Relaxed surfaces of ScTeCo (F-43m)

Miller indices refer to the conventional cell with roughly a = 6.0 Å. A slab's termination, or an adsorbate's site, needn't be the most stable one. Unless it was free, the lattice is the bulk crystal's, which may come from another functional.

A (110) slab (7 Co, 7 Sc and 7 Te atoms), relaxed in r2SCAN:
21
Lattice="4.256 0 0 0 6.0188 0 0 0 27.6679" pbc="T T F"
Te 0 3.068 7.317
Sc 0 0.072 7.549
Co 2.128 1.538 7.68
Sc 2.128 2.965 9.54
Co 0 4.561 9.588
Te 2.128 5.974 9.602
Co 2.128 1.475 11.717
Te 0 2.984 11.699
Sc 0 5.998 11.711
Sc 2.128 2.979 13.834
Co 0 4.487 13.834
Te 2.128 5.986 13.834
Co 2.128 1.475 15.951
Te 0 2.984 15.969
Sc 0 5.998 15.957
Sc 2.128 2.965 18.128
Co 0 4.561 18.08
Te 2.128 5.974 18.066
Co 2.128 1.538 19.988
Sc 0 0.072 20.119
Te 0 3.068 20.35

A (111) slab (5 Co, 5 Sc and 5 Te atoms), relaxed in r2SCAN with the first 7 atoms held:
15
Lattice="4.256 0 0 -2.128 3.6858 0 0 0 30.5374" pbc="T T F"
Co 0 0 11.794
Sc 0 2.457 12.662
Te 0 0 14.4
Co 0 2.457 15.269
Sc 2.128 1.229 16.137
Te 0 2.457 17.875
Co 2.128 1.229 18.744
Te 0 2.457 7.512
Co 2.128 1.229 8.329
Sc 0 0 9.154
Te 2.128 1.229 10.927
Sc 0 0 19.623
Te 2.128 1.229 21.368
Co 0 0 22.163
Sc 0 2.457 23.099

A (331) slab (10 Co, 10 Sc and 10 Te atoms), relaxed in r2SCAN with the first 12 atoms held:
30
Lattice="4.256 0 0 2.128 9.2757 0 0 0 28.0178" pbc="T T F"
Te 4.256 3.906 11.592
Co 2.128 2.441 11.938
Sc 4.256 0.976 12.283
Te 2.128 7.323 12.973
Co 4.256 5.858 13.318
Sc 2.128 4.394 13.664
Te 2.128 1.465 14.354
Co 0 0 14.699
Sc 4.256 7.811 15.044
Te 4.256 4.882 15.735
Co 2.128 3.417 16.08
Sc 4.256 1.953 16.425
Te 4.256 2.864 7.421
Co 2.128 1.53 8
Sc 4.256 0.014 8.213
Te 2.128 6.346 8.763
Co 4.256 4.889 9.184
Sc 2.128 3.426 9.494
Te 2.128 0.472 10.249
Co 2.128 8.339 10.544
Sc 4.256 6.805 10.851
Te 2.128 8.28 17.147
Co 4.256 6.886 17.472
Sc 2.128 5.347 17.85
Te 2.128 2.39 18.455
Co 4.256 1 18.768
Sc 4.256 8.787 19.263
Co 2.128 4.311 19.999
Te 4.256 5.866 19.994
Sc 4.256 2.889 20.424

A (100) slab (10 Co, 10 Sc and 10 Te atoms), relaxed in r2SCAN:
30
Lattice="6.0188 0 0 0 6.0188 0 0 0 29.9471" pbc="T T F"
Co 1.505 4.514 7.859
Te 3.084 0.075 8.89
Te 5.944 2.935 8.89
Sc 2.932 3.086 9.011
Sc 0.077 5.942 9.011
Co 1.505 1.505 10.491
Co 4.514 4.514 10.491
Sc 0.007 3.016 11.94
Sc 3.003 6.012 11.94
Te 6.015 0.004 11.98
Te 3.014 3.005 11.98
Co 4.514 1.505 13.469
Co 1.505 4.514 13.47
Sc 0.001 0 14.974
Te 3.01 0 14.974
Sc 3.009 3.009 14.974
Te 6.018 3.009 14.974
Co 1.505 1.505 16.477
Co 4.514 4.514 16.479
Sc 3.003 0.007 18.007
Sc 0.007 3.003 18.007
Te 3.014 3.014 17.967
Te 6.015 6.015 17.967
Co 4.514 1.505 19.456
Co 1.505 4.514 19.456
Sc 0.077 0.077 20.936
Sc 2.932 2.932 20.936
Te 5.944 3.084 21.058
Te 3.084 5.944 21.058
Co 1.505 1.505 22.088
